Relaxed crystal structures

HgMoS2 (R3m), relaxed in r2SCAN+rVV10:
{"group": "R3m", "cell": {"a": 3.181, "c": 27.521}, "sites": [["Mo", "3a", 0, 0, 0], ["Hg", "3a", 0, 0, 0.1681], ["S", "3a", 0, 0, 0.7232], ["S", "3a", 0, 0, 0.6102]]}

MoCuAsS (R3m), relaxed in r2SCAN+rVV10:
{"group": "R3m", "cell": {"a": 3.31, "c": 20.513}, "sites": [["Mo", "3a", 0, 0, 0], ["Cu", "3a", 0, 0, 0.1403], ["As", "3a", 0, 0, 0.2522], ["S", "3a", 0, 0, 0.4081]]}

NaMoAsS (R3m), relaxed in r2SCAN+rVV10:
{"group": "R3m", "cell": {"a": 3.351, "c": 22.177}, "sites": [["Mo", "3a", 0, 0, 0], ["Na", "3a", 0, 0, 0.158], ["As", "3a", 0, 0, 0.5917], ["S", "3a", 0, 0, 0.7332]]}

LiMoAsS (R3m), relaxed in r2SCAN+rVV10:
{"group": "R3m", "cell": {"a": 3.301, "c": 20.367}, "sites": [["Mo", "3a", 0, 0, 0], ["Li", "3a", 0, 0, 0.1534], ["As", "3a", 0, 0, 0.5836], ["S", "3a", 0, 0, 0.7402]]}

MoCuAsS (R3m), relaxed in r2SCAN+rVV10:
{"group": "R3m", "cell": {"a": 3.266, "c": 21.13}, "sites": [["Mo", "3a", 0, 0, 0], ["Cu", "3a", 0, 0, 0.4924], ["S", "3a", 0, 0, 0.5965], ["As", "3a", 0, 0, 0.7486]]}

MoAgAsS (R3m), relaxed in r2SCAN+rVV10:
{"group": "R3m", "cell": {"a": 3.286, "c": 22.9}, "sites": [["Mo", "3a", 0, 0, 0], ["Ag", "3a", 0, 0, 0.1606], ["S", "3a", 0, 0, 0.2688], ["As", "3a", 0, 0, 0.4065]]}

MoAgAsS (R3m), relaxed in r2SCANh:
{"group": "R3m", "cell": {"a": 3.292, "c": 22.986}, "sites": [["Mo", "3a", 0, 0, 0], ["Ag", "3a", 0, 0, 0.1608], ["S", "3a", 0, 0, 0.2693], ["As", "3a", 0, 0, 0.4057]]}

MoAuAsS (R3m), relaxed in r2SCAN+rVV10:
{"group": "R3m", "cell": {"a": 3.284, "c": 22.607}, "sites": [["Mo", "3a", 0, 0, 0], ["Au", "3a", 0, 0, 0.1621], ["S", "3a", 0, 0, 0.2683], ["As", "3a", 0, 0, 0.4079]]}

MoAuAsS (P3m1), relaxed in r2SCAN+rVV10:
{"group": "P3m1", "cell": {"a": 3.272, "c": 7.896}, "sites": [["Mo", "1a", 0, 0, 0], ["As", "1b", "1/3", "2/3", 0.2096], ["Au", "1b", "1/3", "2/3", 0.515], ["S", "1b", "1/3", "2/3", 0.8132]]}

MoTlAsS (R3m), relaxed in r2SCAN+rVV10:
{"group": "R3m", "cell": {"a": 3.338, "c": 25.334}, "sites": [["Mo", "3a", 0, 0, 0], ["Tl", "3a", 0, 0, 0.1647], ["As", "3a", 0, 0, 0.6008], ["S", "3a", 0, 0, 0.7244]]}

MoAgAsS (P3m1), relaxed in r2SCAN+rVV10:
{"group": "P3m1", "cell": {"a": 3.269, "c": 8.037}, "sites": [["Mo", "1a", 0, 0, 0], ["As", "1b", "1/3", "2/3", 0.2069], ["Ag", "1b", "1/3", "2/3", 0.5153], ["S", "1b", "1/3", "2/3", 0.8158]]}

MoAgAsS (Pmn21), relaxed in r2SCAN+rVV10:
{"group": "Pmn2_1", "cell": {"a": 3.258, "b": 8.046, "c": 5.666}, "sites": [["Mo", "2a", 0, 0.0007, 0], ["As", "2a", 0, 0.2078, 0.3349], ["Ag", "2a", 0, 0.5148, 0.3344], ["S", "2a", 0, 0.8171, 0.3301]]}

NaMoAsS (Pm), relaxed in r2SCAN+rVV10:
{"group": "Pm", "cell": {"a": 5.819, "b": 3.355, "c": 7.605, "beta": 103.55}, "sites": [["Mo", "1a", 0, 0, 0], ["Mo", "1b", 0.5024, 0.5, 0.0076], ["S", "1a", 0.7365, 0, 0.2042], ["As", "1a", 0.598, 0, 0.7824], ["As", "1b", 0.2294, 0.5, 0.2249], ["S", "1b", 0.11, 0.5, 0.8033], ["Na", "1a", 0.1597, 0, 0.5161], ["Na", "1b", 0.6692, 0.5, 0.489]]}

MoAgSbS (R3m), relaxed in r2SCAN+rVV10:
{"group": "R3m", "cell": {"a": 3.378, "c": 23.879}, "sites": [["Mo", "3a", 0, 0, 0], ["Ag", "3a", 0, 0, 0.1708], ["S", "3a", 0, 0, 0.274], ["Sb", "3a", 0, 0, 0.4127]]}

KMoAsS (R3m), relaxed in r2SCAN+rVV10:
{"group": "R3m", "cell": {"a": 3.406, "c": 24.053}, "sites": [["Mo", "3a", 0, 0, 0], ["K", "3a", 0, 0, 0.1593], ["As", "3a", 0, 0, 0.5983], ["S", "3a", 0, 0, 0.7271]]}

LiMoAsS (P63mc), relaxed in r2SCAN+rVV10:
{"group": "P6_3mc", "cell": {"a": 3.308, "c": 13.5}, "sites": [["Mo", "2a", 0, 0, 0], ["Li", "2a", 0, 0, 0.2361], ["S", "2b", "1/3", "2/3", 0.1108], ["As", "2b", "1/3", "2/3", 0.8755]]}
